Relaxed structures from a DFT study of Al in place of Hf at the 180° domain wall on (100) in polar orthorhombic (Pca21) Hf0.5Zr0.5O2

They can include metastable forms and reference structures, such as a clean host or a free molecule. Learned potentials proposed many of the starting structures, and made any amorphous part.

The defect with the wall at one place (AlHf31O128Zr32, charge -1), relaxed in r2SCAN+rVV10:
192
Lattice="5.0629 5.039 0 -5.0629 5.039 0 -0.0854 -0.0874 41.9046" pbc="T T T"
Hf 0.075 4.936 0.143
Hf 0.075 9.974 0.143
O -2.85 5.785 0.584
O 2.212 5.786 0.585
O -1.262 3.427 1.251
O -1.262 8.466 1.252
O 1.255 3.598 1.359
O 1.255 8.637 1.359
O -0.498 0.801 1.919
O -0.498 5.84 1.919
Zr -2.447 4.908 2.429
Zr 2.616 4.908 2.429
Hf 0.041 2.572 2.762
Hf 0.041 7.611 2.763
O -3.127 6.659 3.226
O 1.936 6.659 3.227
O -1.194 3.947 3.849
O 3.868 3.947 3.85
O -3.747 3.935 3.988
O 1.316 3.935 3.988
O -0.617 1.573 4.512
O -0.617 6.612 4.512
Zr -2.477 2.564 5.048
Zr -2.477 7.603 5.047
Hf 0.055 4.902 5.388
Hf 0.055 9.942 5.388
O -3.163 5.879 5.876
O 1.9 5.879 5.876
O -1.202 3.536 6.453
O -1.202 8.575 6.453
O 1.314 3.538 6.615
O 1.314 8.577 6.615
O -0.623 0.867 7.135
O -0.623 5.906 7.135
Zr -2.477 4.914 7.679
Zr 2.586 4.914 7.679
Hf 0.052 2.571 8.015
Hf 0.052 7.611 8.015
O -3.166 6.638 8.505
O 1.897 6.638 8.505
O -1.203 3.941 9.073
O 3.86 3.941 9.073
O -3.75 3.943 9.236
O 1.312 3.943 9.236
O -0.622 1.573 9.763
O -0.622 6.612 9.763
Zr -2.479 2.569 10.308
Zr -2.479 7.607 10.308
Hf 0.057 4.909 10.645
Hf 0.057 9.948 10.645
O -3.159 5.878 11.126
O 1.904 5.878 11.126
O -1.202 3.544 11.696
O -1.202 8.583 11.696
O 1.313 3.537 11.851
O 1.313 8.576 11.85
O -0.605 0.863 12.404
O -0.605 5.902 12.404
Zr -2.476 4.915 12.936
Zr 2.587 4.914 12.936
Hf 0.063 2.578 13.273
Hf 0.063 7.617 13.273
O -3.125 6.672 13.727
O 1.937 6.672 13.728
O -1.209 3.926 14.323
O 3.854 3.926 14.324
O -3.758 3.972 14.442
O 1.305 3.972 14.443
O -0.512 1.623 15.079
O -0.512 6.662 15.08
Zr -2.486 2.567 15.555
Zr 2.577 2.568 15.556
Hf -4.97 4.897 15.882
Hf 0.094 4.898 15.882
O 2.199 5.749 16.243
O -2.866 5.75 16.242
O 1.216 3.346 17.011
O -1.3 3.678 16.995
O 1.216 8.384 17.009
O -1.301 8.716 16.997
O 0.193 0.747 17.725
O 0.195 5.784 17.726
Zr -2.689 4.923 18.174
Zr 2.375 4.924 18.174
Hf -0.136 2.586 18.495
Hf -0.136 7.624 18.499
O -2.104 6.722 18.875
O 2.961 6.723 18.871
O -3.931 4.004 19.561
O 1.134 4.002 19.569
O -1.383 3.948 19.686
O 3.679 3.946 19.689
O 0.507 1.637 20.231
O 0.507 6.668 20.231
Zr -2.672 2.603 20.784
Zr 2.389 2.605 20.786
Hf -0.129 4.935 21.116
Hf 4.93 4.949 21.12
O -1.977 5.912 21.553
O 3.071 5.905 21.551
O 1.124 8.609 22.138
O 1.13 3.568 22.168
O -1.385 3.577 22.327
O -1.392 8.626 22.328
O 0.556 0.915 22.827
O 0.558 5.938 22.828
Zr -2.656 4.946 23.413
Zr 2.397 4.942 23.425
Hf -0.131 7.634 23.725
Hf -0.112 2.614 23.767
O -1.967 6.668 24.215
O 3.124 6.653 24.206
O -3.938 3.957 24.705
O 1.143 3.977 24.796
O 3.681 3.949 24.973
O -1.376 3.979 24.969
O 0.573 6.638 25.435
O 0.577 1.594 25.469
Zr -2.653 2.598 26.027
Zr 2.425 2.596 26.071
Hf 4.932 4.926 26.359
Hf -0.131 5.022 26.433
O -1.97 5.912 26.848
O 3.07 5.871 26.862
O -3.831 3.714 27.228
O 1.145 3.618 27.421
O -1.373 3.551 27.599
O -1.285 8.535 27.68
O 0.542 0.941 28.076
O 0.503 6.081 28.126
Zr -2.749 4.881 28.637
Zr 2.404 4.907 28.646
Hf -0.164 2.583 28.977
Al -0.358 7.462 29.097
O -2.003 6.609 29.476
O 3.114 6.601 29.496
O 0.992 8.864 29.902
O 1.058 3.945 30.034
O -1.489 3.929 30.217
O 3.596 3.892 30.21
O 0.539 1.525 30.708
O 0.414 6.61 30.695
Zr 2.35 2.539 31.234
Zr 2.265 7.575 31.184
Hf 4.854 4.875 31.526
Hf -0.207 4.9 31.567
O -2.028 5.873 32.115
O 3.012 5.865 32.071
O 1.055 3.531 32.646
O 1.049 8.587 32.618
O -1.473 3.514 32.819
O -1.458 8.559 32.823
O 0.472 0.852 33.335
O 0.497 5.907 33.333
Zr -2.732 4.902 33.846
Zr 2.342 4.908 33.842
Hf -0.195 2.562 34.175
Hf -0.195 7.601 34.189
O -2.023 6.619 34.718
O 3.032 6.621 34.716
O -3.997 3.915 35.266
O 1.068 3.924 35.268
O -1.45 3.937 35.435
O 3.616 3.938 35.435
O 0.494 1.561 35.969
O 0.491 6.601 35.973
Zr -2.713 2.551 36.473
Zr 2.347 2.553 36.471
Hf -0.177 4.888 36.814
Hf 4.886 4.892 36.815
O -2.023 5.866 37.336
O 3.042 5.866 37.335
O 1.084 3.538 37.901
O 1.085 8.578 37.899
O -1.437 3.507 38.032
O -1.438 8.547 38.032
O 0.466 0.831 38.624
O 0.467 5.87 38.624
Zr -2.679 4.899 39.095
Zr 2.383 4.898 39.096
Hf -0.193 2.567 39.436
Hf -0.193 7.605 39.434
O -2.147 6.698 39.919
O 2.916 6.698 39.919
O -3.895 3.85 40.531
O 1.168 3.85 40.532
O -1.352 4.059 40.632
O 3.711 4.059 40.632
O 0.155 1.657 41.267
O 0.154 6.697 41.267
Zr -2.68 2.524 41.719
Zr 2.384 2.523 41.72

The defect with the wall at one place (AlHf31O128Zr32, charge -1), relaxed in r2SCAN+rVV10:
192
Lattice="5.0629 5.039 0 -5.0629 5.039 0 -0.0854 -0.0874 41.9046" pbc="T T T"
Hf 0.085 4.946 0.171
Hf 0.084 9.984 0.171
O -2.86 5.795 0.577
O 2.203 5.796 0.576
O -1.252 3.448 1.246
O -1.251 8.487 1.243
O 1.265 3.607 1.357
O 1.265 8.646 1.359
O -0.505 0.823 1.908
O -0.505 5.86 1.909
Zr -2.449 4.924 2.46
Zr 2.615 4.924 2.459
Hf 0.042 2.586 2.788
Hf 0.042 7.624 2.792
O -3.136 6.672 3.215
O 1.931 6.672 3.219
O -1.198 3.964 3.848
O 3.867 3.965 3.84
O -3.75 3.945 3.993
O 1.312 3.947 3.99
O -0.632 1.586 4.498
O -0.631 6.618 4.497
Zr -2.482 2.584 5.082
Zr 2.58 2.582 5.08
Hf 0.046 4.918 5.415
Hf 0.05 9.971 5.419
O -3.173 5.9 5.871
O 1.873 5.907 5.873
O -1.208 8.594 6.426
O -1.214 3.554 6.457
O 1.301 3.56 6.629
O 1.308 8.609 6.631
O -0.65 0.906 7.119
O -0.652 5.929 7.12
Zr -2.483 4.928 7.725
Zr 2.57 4.932 7.714
Hf 0.046 7.617 8.024
Hf 0.027 2.598 8.066
O -3.215 6.634 8.514
O 1.877 6.65 8.521
O 3.855 3.939 8.999
O -1.227 3.961 9.091
O -3.765 3.934 9.275
O 1.292 3.964 9.271
O -0.662 6.62 9.732
O -0.666 1.577 9.767
Zr 2.569 2.585 10.328
Zr -2.509 2.582 10.371
Hf 0.048 5.009 10.733
Hf 0.048 9.953 10.659
O -3.155 5.86 11.165
O 1.884 5.9 11.15
O -1.316 8.743 11.525
O -1.228 3.606 11.719
O 1.29 3.539 11.901
O 1.201 8.524 11.981
O -0.626 0.931 12.374
O -0.588 6.07 12.425
Zr -2.486 4.896 12.947
Zr 2.666 4.871 12.938
Hf 0.082 2.572 13.278
Al 0.274 7.452 13.397
O -3.198 6.589 13.798
O 1.92 6.598 13.778
O -1.072 8.852 14.199
O -1.138 3.934 14.334
O -3.676 3.882 14.512
O 1.408 3.918 14.52
O -0.624 1.513 15.008
O -0.499 6.599 14.995
Zr -2.432 2.529 15.535
Zr -2.346 7.564 15.485
Hf -4.936 4.866 15.827
Hf 0.125 4.891 15.868
O -3.097 5.859 16.373
O 1.943 5.867 16.417
O -1.137 3.523 16.945
O -1.131 8.58 16.917
O 1.391 3.509 17.125
O 1.376 8.554 17.127
O -0.557 0.846 17.632
O -0.583 5.901 17.63
Zr -2.424 4.902 18.144
Zr 2.651 4.896 18.149
Hf 0.111 2.554 18.476
Hf 0.11 7.593 18.489
O -3.12 6.61 19.02
O 1.936 6.609 19.022
O -1.15 3.918 19.567
O 3.915 3.909 19.564
O -3.698 3.927 19.745
O 1.367 3.926 19.746
O -0.586 1.551 20.26
O -0.582 6.591 20.264
Zr -2.432 2.546 20.777
Zr -2.434 7.583 20.778
Hf -4.969 4.889 21.115
Hf 0.094 4.886 21.114
O -3.136 5.87 21.642
O 1.929 5.87 21.642
O -1.166 3.531 22.197
O -1.167 8.572 22.194
O 1.349 3.518 22.364
O 1.349 8.558 22.364
O -0.59 0.855 22.893
O -0.592 5.894 22.892
Zr -2.449 4.905 23.407
Zr 2.613 4.906 23.406
Hf 0.082 2.564 23.746
Hf 0.082 7.602 23.745
O -3.137 6.63 24.26
O 1.925 6.63 24.26
O -1.18 3.926 24.823
O 3.883 3.925 24.822
O -3.729 3.941 24.976
O 1.334 3.941 24.975
O -0.589 1.575 25.535
O -0.589 6.614 25.535
Zr -2.461 2.56 26.035
Zr -2.461 7.599 26.035
Hf -4.989 4.894 26.373
Hf 0.074 4.894 26.373
O -3.119 5.847 26.858
O 1.944 5.847 26.859
O -1.202 3.557 27.453
O -1.203 8.596 27.452
O 1.312 3.504 27.566
O 1.312 8.543 27.566
O -0.509 0.818 28.209
O -0.509 5.857 28.209
Zr -2.484 4.919 28.654
Zr 2.579 4.919 28.654
Hf 0.088 2.588 28.982
Hf 0.088 7.627 28.982
O -2.863 6.775 29.372
O 2.2 6.774 29.372
O -1.304 3.813 30.124
O 3.759 3.813 30.124
O -3.851 4.146 30.133
O 1.212 4.146 30.133
O 0.193 1.71 30.854
O 0.194 6.75 30.854
Zr -2.703 2.575 31.272
Zr 2.359 2.575 31.272
Hf -0.145 4.909 31.597
Hf 4.918 4.909 31.597
O -2.115 5.816 32.004
O 2.947 5.816 32.004
O 1.121 3.501 32.691
O 1.121 8.539 32.691
O -1.397 3.549 32.805
O -1.397 8.587 32.805
O 0.482 0.826 33.367
O 0.482 5.865 33.367
Zr -2.687 4.902 33.879
Zr 2.376 4.902 33.879
Hf -0.15 2.568 34.216
Hf -0.15 7.606 34.216
O -2.017 6.646 34.677
O 3.046 6.646 34.677
O -3.954 3.94 35.285
O 1.108 3.94 35.285
O -1.407 3.939 35.427
O 3.656 3.939 35.427
O 0.512 1.578 35.972
O 0.512 6.617 35.972
Zr -2.684 2.567 36.502
Zr 2.379 2.567 36.502
Hf -0.148 4.903 36.845
Hf 4.915 4.903 36.845
O -2.008 5.869 37.316
O 3.055 5.869 37.316
O 1.111 3.543 37.902
O 1.111 8.582 37.902
O -1.412 3.522 38.027
O -1.412 8.561 38.027
O 0.479 0.84 38.62
O 0.478 5.879 38.62
Zr -2.66 4.907 39.126
Zr 2.403 4.907 39.126
Hf -0.18 2.576 39.462
Hf -0.18 7.615 39.462
O -2.145 6.716 39.906
O 2.917 6.716 39.905
O -3.878 3.857 40.53
O 1.185 3.857 40.53
O -1.333 4.075 40.625
O 3.73 4.075 40.624
O 0.14 1.666 41.265
O 0.141 6.706 41.265
Zr -2.667 2.532 41.75
Zr 2.397 2.531 41.75

The defect with the wall at one place (AlHf31O128Zr32, charge -1), relaxed in r2SCAN+rVV10:
192
Lattice="5.0629 5.039 0 -5.0629 5.039 0 -0.0854 -0.0874 41.9046" pbc="T T T"
Hf 0.092 4.94 0.154
Hf 0.092 9.979 0.154
O -2.839 5.79 0.584
O 2.224 5.79 0.584
O -1.244 3.435 1.251
O -1.244 8.474 1.251
O 1.272 3.602 1.36
O 1.272 8.641 1.36
O -0.485 0.808 1.918
O -0.485 5.847 1.918
Zr -2.432 4.914 2.441
Zr 2.631 4.914 2.441
Hf 0.057 2.577 2.774
Hf 0.057 7.616 2.774
O -3.113 6.664 3.225
O 1.95 6.664 3.225
O -1.18 3.954 3.851
O 3.883 3.953 3.851
O -3.732 3.939 3.989
O 1.331 3.939 3.989
O -0.603 1.577 4.511
O -0.604 6.616 4.511
Zr -2.462 2.571 5.06
Zr -2.463 7.61 5.06
Hf 0.07 4.909 5.399
Hf 0.07 9.948 5.399
O -3.149 5.884 5.874
O 1.914 5.884 5.874
O -1.188 3.541 6.455
O -1.188 8.58 6.455
O 1.328 3.545 6.617
O 1.328 8.584 6.617
O -0.61 0.874 7.134
O -0.61 5.913 7.134
Zr -2.463 4.919 7.692
Zr 2.6 4.92 7.692
Hf 0.067 2.576 8.027
Hf 0.067 7.615 8.027
O -3.152 6.644 8.504
O 1.91 6.644 8.504
O -1.189 3.947 9.075
O 3.874 3.947 9.075
O -3.737 3.948 9.238
O 1.326 3.947 9.239
O -0.609 1.578 9.762
O -0.609 6.617 9.762
Zr -2.466 2.575 10.321
Zr -2.466 7.614 10.322
Hf 0.071 4.917 10.658
Hf 0.07 9.955 10.657
O -3.146 5.884 11.126
O 1.919 5.883 11.125
O -1.189 3.549 11.699
O -1.189 8.588 11.7
O 1.326 3.545 11.854
O 1.325 8.582 11.851
O -0.592 0.87 12.403
O -0.591 5.91 12.404
Zr -2.464 4.92 12.95
Zr 2.6 4.919 12.95
Hf 0.076 2.581 13.285
Hf 0.076 7.623 13.287
O -3.109 6.681 13.728
O 1.951 6.677 13.728
O -1.197 3.931 14.326
O 3.865 3.932 14.33
O -3.745 3.982 14.44
O 1.316 3.976 14.448
O -0.497 1.625 15.077
O -0.497 6.667 15.082
Zr -2.475 2.569 15.569
Zr 2.589 2.576 15.569
Hf -4.95 4.906 15.899
Hf 0.102 4.898 15.893
O -2.839 5.755 16.242
O 2.201 5.755 16.25
O 1.228 3.353 17.021
O -1.287 3.672 17.004
O 1.222 8.384 16.992
O -1.293 8.731 17.008
O 0.223 0.767 17.726
O 0.197 5.784 17.731
Zr -2.668 4.929 18.186
Zr 2.37 4.924 18.196
Hf -0.117 2.598 18.531
Hf -0.134 7.628 18.493
O -2.098 6.73 18.893
O 2.987 6.716 18.88
O -3.931 3.989 19.505
O 1.143 4.009 19.595
O 3.683 3.939 19.709
O -1.373 3.964 19.708
O 0.519 6.677 20.221
O 0.518 1.63 20.259
Zr -2.668 2.606 20.78
Zr 2.407 2.605 20.821
Hf 4.929 4.917 21.115
Hf -0.137 5.016 21.184
O -2 5.901 21.566
O 3.04 5.858 21.584
O 1.217 8.734 22.008
O 1.136 3.609 22.189
O -1.379 3.554 22.344
O -1.297 8.536 22.422
O 0.522 0.929 22.836
O 0.481 6.069 22.882
Zr -2.756 4.88 23.387
Zr 2.396 4.91 23.395
Hf -0.167 2.587 23.727
Al -0.373 7.462 23.844
O -2.021 6.615 24.217
O 3.099 6.609 24.234
O 0.996 8.884 24.673
O 1.057 3.953 24.789
O -1.488 3.931 24.964
O 3.597 3.89 24.952
O 0.402 6.621 25.443
O 0.525 1.538 25.462
Zr 2.262 7.58 25.933
Zr 2.344 2.544 25.984
Hf -0.209 4.905 26.315
Hf 4.853 4.877 26.274
O 3.004 5.866 26.815
O -2.036 5.875 26.86
O 1.051 3.533 27.396
O 1.046 8.586 27.372
O -1.476 3.52 27.571
O -1.462 8.564 27.573
O 0.469 0.854 28.081
O 0.493 5.91 28.078
Zr -2.738 4.905 28.597
Zr 2.337 4.911 28.591
Hf -0.197 2.564 28.924
Hf -0.196 7.604 28.938
O -2.023 6.618 29.469
O 3.032 6.62 29.466
O -4.001 3.919 30.015
O 1.064 3.927 30.016
O -1.454 3.933 30.194
O 3.611 3.934 30.193
O 0.498 1.56 30.708
O 0.495 6.599 30.711
Zr 2.344 2.552 31.225
Zr 2.346 7.589 31.227
Hf -0.181 4.893 31.562
Hf 4.882 4.897 31.564
O -2.016 5.878 32.092
O 3.049 5.877 32.092
O 1.078 3.537 32.645
O 1.079 8.577 32.643
O -1.438 3.525 32.815
O -1.438 8.565 32.815
O 0.506 0.861 33.338
O 0.507 5.9 33.337
Zr -2.702 4.91 33.856
Zr 2.361 4.909 33.857
Hf -0.169 2.567 34.195
Hf -0.169 7.606 34.194
O -2.007 6.629 34.714
O 3.056 6.629 34.714
O -3.972 3.928 35.271
O 1.091 3.928 35.272
O -1.424 3.942 35.433
O 3.639 3.942 35.433
O 0.513 1.568 35.97
O 0.513 6.607 35.97
Zr -2.692 2.56 36.484
Zr 2.371 2.56 36.484
Hf -0.156 4.898 36.826
Hf 4.907 4.897 36.826
O -2.004 5.87 37.333
O 3.059 5.87 37.333
O 1.105 3.543 37.902
O 1.105 8.582 37.901
O -1.417 3.515 38.032
O -1.417 8.554 38.032
O 0.484 0.837 38.623
O 0.484 5.876 38.623
Zr -2.661 4.904 39.108
Zr 2.402 4.904 39.108
Hf -0.176 2.572 39.446
Hf -0.176 7.611 39.446
O -2.133 6.706 39.917
O 2.93 6.706 39.917
O -3.876 3.854 40.532
O 1.187 3.854 40.532
O -1.333 4.066 40.632
O 3.73 4.066 40.632
O 0.164 1.662 41.268
O 0.164 6.7 41.268
Zr -2.662 2.527 41.732
Zr 2.401 2.527 41.732

The defect with the wall at one place (AlHf31O128Zr32, charge -1), relaxed in r2SCAN+rVV10:
192
Lattice="5.0629 5.039 0 -5.0629 5.039 0 -0.0854 -0.0874 41.9046" pbc="T T T"
Hf -4.966 4.948 0.152
Hf 0.097 4.948 0.152
O -2.835 5.797 0.584
O 2.228 5.797 0.584
O -1.241 3.441 1.25
O -1.241 8.48 1.25
O 1.275 3.608 1.36
O 1.275 8.647 1.36
O -0.482 0.814 1.917
O -0.482 5.853 1.917
Zr -2.429 4.919 2.44
Zr 2.633 4.919 2.44
Hf 0.059 2.583 2.773
Hf 0.059 7.622 2.773
O -3.112 6.668 3.225
O 1.951 6.668 3.225
O -1.179 3.957 3.851
O 3.884 3.957 3.851
O -3.731 3.943 3.99
O 1.332 3.943 3.99
O -0.603 1.581 4.51
O -0.604 6.62 4.51
Zr -2.462 2.574 5.06
Zr -2.462 7.613 5.06
Hf 0.07 4.913 5.4
Hf 0.07 9.952 5.4
O -3.151 5.889 5.876
O 1.912 5.889 5.876
O -1.189 3.543 6.455
O -1.189 8.582 6.455
O 1.327 3.549 6.62
O 1.327 8.588 6.62
O -0.614 0.877 7.133
O -0.614 5.916 7.133
Zr -2.466 4.921 7.694
Zr 2.597 4.921 7.694
Hf 0.063 2.578 8.029
Hf 0.063 7.617 8.028
O -3.16 6.642 8.508
O 1.903 6.642 8.508
O -1.194 3.947 9.076
O 3.869 3.947 9.077
O -3.741 3.946 9.245
O 1.322 3.945 9.246
O -0.62 1.575 9.758
O -0.621 6.615 9.758
Zr -2.471 2.574 10.325
Zr -2.471 7.612 10.325
Hf 0.061 4.918 10.66
Hf 0.061 9.955 10.66
O -3.163 5.889 11.134
O 1.902 5.889 11.134
O -1.196 3.548 11.701
O -1.197 8.587 11.703
O 1.319 3.548 11.869
O 1.318 8.585 11.867
O -0.618 0.879 12.389
O -0.617 5.919 12.389
Zr -2.475 4.92 12.956
Zr 2.589 4.92 12.956
Hf 0.062 2.579 13.29
Hf 0.061 7.619 13.293
O -3.153 6.652 13.755
O 1.908 6.65 13.755
O -1.198 3.947 14.328
O 3.864 3.948 14.331
O -3.747 3.955 14.481
O 1.315 3.951 14.485
O -0.6 1.588 15.03
O -0.603 6.626 15.033
Zr -2.472 2.577 15.584
Zr 2.587 2.58 15.586
Hf -4.997 4.92 15.923
Hf 0.066 4.913 15.922
O -3.122 5.862 16.36
O 1.943 5.854 16.358
O -1.209 3.567 16.959
O -1.211 8.607 16.963
O 1.303 3.519 17.085
O 1.308 8.556 17.063
O -0.507 0.835 17.711
O -0.506 5.875 17.706
Zr -2.484 4.929 18.204
Zr 2.571 4.922 18.209
Hf 0.097 7.643 18.514
Hf 0.091 2.6 18.553
O -2.864 6.786 18.893
O 2.21 6.782 18.871
O -1.302 3.833 19.64
O 3.757 3.814 19.647
O -3.855 4.146 19.607
O 1.212 4.149 19.662
O 0.202 6.759 20.34
O 0.173 1.691 20.375
Zr 2.381 2.579 20.834
Zr 2.38 7.61 20.813
Hf -0.136 9.904 21.149
Hf -0.148 4.97 21.179
O -2.118 5.815 21.502
O 2.924 5.759 21.53
O 1.185 8.61 22.11
O 1.139 3.538 22.226
O -1.377 3.521 22.316
O -1.323 8.483 22.395
O 0.456 0.838 22.88
O 0.384 5.967 22.902
Zr -2.75 4.827 23.385
Zr 2.405 4.884 23.403
Hf -0.145 2.569 23.735
Al -0.486 7.359 23.785
O -2.12 6.606 24.19
O 3.05 6.628 24.193
O 1.104 3.975 24.804
O 3.669 3.846 24.909
O -1.415 3.917 24.933
O -3.935 4.039 24.868
O 0.374 6.685 25.392
O 0.463 1.613 25.508
Zr 2.289 7.616 25.93
Zr 2.348 2.561 25.994
Hf -0.183 4.938 26.3
Hf 4.885 4.882 26.288
O -2.032 5.879 26.838
O 2.978 5.858 26.789
O 1.069 3.55 27.4
O 1.064 8.565 27.425
O -1.452 3.536 27.548
O -1.447 8.578 27.563
O 0.485 0.859 28.086
O 0.487 5.918 28.068
Zr -2.716 4.908 28.593
Zr 2.348 4.929 28.58
Hf -0.179 2.579 28.917
Hf -0.18 7.622 28.942
O -2.021 6.633 29.46
O 3.04 6.643 29.451
O -3.983 3.943 30.031
O 1.078 3.943 30.012
O -1.436 3.947 30.183
O 3.626 3.95 30.186
O 0.5 1.581 30.708
O 0.51 6.612 30.706
Zr -2.7 2.566 31.222
Zr 2.355 2.565 31.217
Hf -0.166 4.906 31.558
Hf 4.896 4.91 31.562
O -2.005 5.889 32.085
O 3.057 5.888 32.085
O 1.091 3.549 32.642
O 1.092 8.585 32.645
O -1.424 3.537 32.808
O -1.425 8.577 32.809
O 0.518 0.873 33.335
O 0.516 5.911 33.334
Zr -2.69 4.921 33.851
Zr 2.372 4.921 33.852
Hf -0.158 2.579 34.191
Hf -0.158 7.618 34.19
O -1.997 6.641 34.71
O 3.066 6.641 34.709
O -3.961 3.94 35.269
O 1.102 3.939 35.268
O -1.413 3.953 35.429
O 3.649 3.953 35.429
O 0.522 1.579 35.968
O 0.523 6.618 35.967
Zr -2.683 2.57 36.48
Zr 2.38 2.57 36.48
Hf -0.147 4.908 36.823
Hf 4.916 4.908 36.823
O -1.996 5.88 37.33
O 3.067 5.88 37.33
O 1.113 3.553 37.899
O 1.113 8.591 37.899
O -1.409 3.524 38.029
O -1.409 8.563 38.03
O 0.492 0.846 38.621
O 0.492 5.885 38.621
Zr -2.653 4.912 39.105
Zr 2.41 4.912 39.105
Hf -0.169 2.581 39.443
Hf -0.169 7.62 39.444
O -2.125 6.714 39.916
O 2.938 6.714 39.916
O -3.87 3.862 40.53
O 1.193 3.862 40.53
O -1.327 4.074 40.63
O 3.736 4.074 40.63
O 0.172 1.669 41.266
O 0.172 6.708 41.266
Zr -2.658 2.534 41.729
Zr 2.405 2.534 41.729

The defect with the wall at one place (AlHf31O128Zr32, charge -1), relaxed in r2SCAN+rVV10:
192
Lattice="5.0629 5.039 0 -5.0629 5.039 0 -0.0854 -0.0874 41.9046" pbc="T T T"
Hf -4.944 4.948 0.147
Hf 0.119 4.948 0.147
O -2.817 5.792 0.583
O 2.246 5.792 0.582
O -1.226 3.433 1.247
O -1.226 8.472 1.247
O 1.289 3.603 1.359
O 1.289 8.642 1.359
O -0.469 0.806 1.913
O -0.469 5.845 1.913
Zr -2.416 4.909 2.437
Zr 2.647 4.909 2.437
Hf 0.069 2.575 2.77
Hf 0.069 7.614 2.77
O -3.104 6.656 3.225
O 1.958 6.656 3.225
O -1.172 3.943 3.851
O 3.891 3.943 3.851
O -3.724 3.93 3.993
O 1.339 3.93 3.993
O -0.599 1.565 4.509
O -0.599 6.604 4.509
Zr -2.46 2.555 5.059
Zr -2.46 7.594 5.059
Hf 0.07 4.896 5.4
Hf 0.07 9.935 5.4
O -3.153 5.872 5.88
O 1.91 5.872 5.88
O -1.192 3.525 6.457
O -1.192 8.563 6.457
O 1.323 3.529 6.626
O 1.323 8.568 6.626
O -0.622 0.857 7.134
O -0.622 5.896 7.134
Zr -2.472 4.899 7.696
Zr 2.591 4.899 7.696
Hf 0.054 2.556 8.031
Hf 0.054 7.595 8.031
O -3.175 6.614 8.515
O 1.888 6.614 8.515
O -1.207 3.919 9.081
O 3.856 3.919 9.081
O -3.754 3.917 9.257
O 1.309 3.917 9.257
O -0.639 1.545 9.76
O -0.639 6.584 9.76
Zr -2.489 2.54 10.332
Zr -2.489 7.579 10.331
Hf 0.04 4.887 10.665
Hf 0.04 9.925 10.665
O -3.189 5.862 11.145
O 1.873 5.863 11.146
O -1.219 3.516 11.709
O -1.219 8.555 11.707
O 1.295 3.517 11.886
O 1.295 8.557 11.887
O -0.655 0.849 12.388
O -0.656 5.888 12.388
Zr -2.501 4.886 12.967
Zr 2.563 4.885 12.967
Hf 0.028 2.541 13.299
Hf 0.028 7.581 13.301
O -3.204 6.602 13.773
O 1.861 6.601 13.775
O -1.233 3.905 14.339
O 3.831 3.907 14.337
O -3.78 3.903 14.518
O 1.284 3.905 14.513
O -0.665 1.532 15.019
O -0.664 6.568 15.016
Zr -2.515 2.529 15.602
Zr -2.514 7.568 15.601
Hf 0.015 4.869 15.93
Hf 0.019 9.919 15.94
O -3.204 5.845 16.399
O 1.844 5.852 16.407
O -1.244 3.502 16.972
O -1.241 8.542 16.962
O 1.265 3.499 17.138
O 1.277 8.548 17.148
O -0.676 5.869 17.646
O -0.671 0.839 17.658
Zr -2.515 4.872 18.238
Zr 2.532 4.869 18.236
Hf -0.001 2.538 18.583
Hf 0.014 7.556 18.559
O -3.229 6.597 19.018
O 1.859 6.591 19.048
O -1.258 3.895 19.613
O 3.806 3.881 19.582
O -3.794 3.867 19.766
O 1.257 3.92 19.753
O -0.67 1.522 20.324
O -0.651 6.579 20.27
Zr -2.54 2.536 20.895
Zr 2.515 2.519 20.854
Hf 0.007 4.908 21.245
Hf 0.035 9.867 21.16
O -3.121 5.729 21.546
O 1.921 5.806 21.692
O -1.292 3.571 22.232
O -1.286 8.564 22.205
O 1.208 3.442 22.313
O 1.176 8.381 22.482
O -0.313 0.683 22.948
O -0.612 5.985 22.934
Zr -2.584 4.936 23.438
Zr 2.648 4.871 23.431
Al -0.123 7.598 23.649
Hf -0.034 2.512 23.781
O -2.954 6.791 24.097
O 2.936 6.743 24.182
O 1.265 4.16 24.839
O -1.217 8.724 24.821
O -1.259 3.97 24.882
O -3.769 4.247 24.99
O 0.483 6.765 25.266
O 0.227 1.762 25.681
Zr -2.645 2.641 25.922
Zr 2.319 2.598 25.976
Hf -0.057 5.049 26.244
Hf -0.134 9.941 26.324
O -1.962 5.937 26.737
O 2.964 5.841 26.762
O 1.133 3.586 27.405
O 1.132 8.568 27.445
O -1.376 3.6 27.523
O -1.382 8.622 27.547
O 0.56 0.872 28.09
O 0.524 5.956 28.051
Zr -2.642 4.937 28.562
Zr 2.399 4.958 28.572
Hf -0.121 2.617 28.894
Hf -0.117 7.665 28.93
O -1.974 6.668 29.429
O 3.098 6.681 29.423
O -3.912 3.985 30.026
O 1.132 3.973 30.002
O -1.374 3.978 30.162
O 3.684 3.977 30.175
O 0.545 1.617 30.698
O 0.569 6.641 30.69
Zr -2.641 2.597 31.203
Zr 2.406 2.588 31.198
Hf -0.11 4.935 31.543
Hf 4.953 4.939 31.547
O -1.955 5.912 32.068
O 3.106 5.913 32.07
O 1.143 3.571 32.628
O 1.145 8.605 32.634
O -1.371 3.562 32.793
O -1.373 8.6 32.797
O 0.569 0.894 33.325
O 0.564 5.932 33.323
Zr -2.642 4.939 33.837
Zr 2.42 4.939 33.835
Hf -0.111 2.599 34.178
Hf -0.112 7.639 34.176
O -1.953 6.658 34.699
O 3.112 6.659 34.698
O -3.917 3.957 35.258
O 1.146 3.956 35.257
O -1.371 3.969 35.418
O 3.692 3.969 35.419
O 0.562 1.594 35.959
O 0.563 6.633 35.958
Zr -2.643 2.583 36.468
Zr 2.42 2.583 36.468
Hf -0.108 4.923 36.812
Hf -0.109 9.961 36.812
O -1.96 5.892 37.324
O 3.102 5.892 37.324
O 1.147 3.562 37.889
O 1.147 8.601 37.89
O -1.374 3.534 38.021
O -1.374 8.573 38.022
O 0.526 0.855 38.615
O 0.525 5.894 38.615
Zr -2.623 4.917 39.095
Zr 2.44 4.917 39.095
Hf -0.141 2.587 39.436
Hf -0.141 7.626 39.436
O -2.095 6.717 39.913
O 2.968 6.717 39.912
O -3.845 3.866 40.524
O 1.218 3.866 40.523
O -1.302 4.076 40.626
O 3.761 4.076 40.626
O 0.203 1.67 41.259
O 0.203 6.709 41.26
Zr -2.64 2.531 41.723
Zr 2.422 2.531 41.723
